Relaxed crystal structures

SrCrF4 (P4/mmm), relaxed in r2SCAN+U:
{"group": "P4/mmm", "cell": {"a": 6.917, "c": 4.058}, "sites": [["Cr", "1a", 0, 0, 0], ["Cr", "1d", 0.5, 0.5, 0.5], ["Sr", "2e", 0, 0.5, 0.5], ["F", "4l", 0.2834, 0, 0], ["F", "4k", 0.3036, 0.3036, 0.5]]}

Li2CrF4 (I-4), relaxed in r2SCAN+U:
{"group": "I-4", "cell": {"a": 5.164, "c": 6.418}, "sites": [["Cr", "2a", 0, 0, 0], ["Li", "2b", 0, 0, 0.5], ["Li", "2c", 0, 0.5, 0.25], ["F", "8g", 0.3011, 0.2098, -0.0816]]}

SrCrF6 (C2/m), relaxed in r2SCAN+U:
{"group": "C2/m", "cell": {"a": 6.209, "b": 7.191, "c": 4.6, "beta": 103.1}, "sites": [["Sr", "2a", 0, 0, 0], ["Cr", "2d", 0, 0.5, 0.5], ["F", "4i", 0.219, 0, 0.5764], ["F", "8j", 0.1013, 0.3251, 0.7798]]}

Sr2CrF6 (Immm), relaxed in r2SCAN+U:
{"group": "Immm", "cell": {"a": 11.257, "b": 5.596, "c": 4.186}, "sites": [["Cr", "2a", 0, 0, 0], ["Sr", "4e", 0.3367, 0, 0], ["F", "8n", 0.1484, 0.2385, 0], ["F", "4h", 0, 0.2345, 0.5]]}
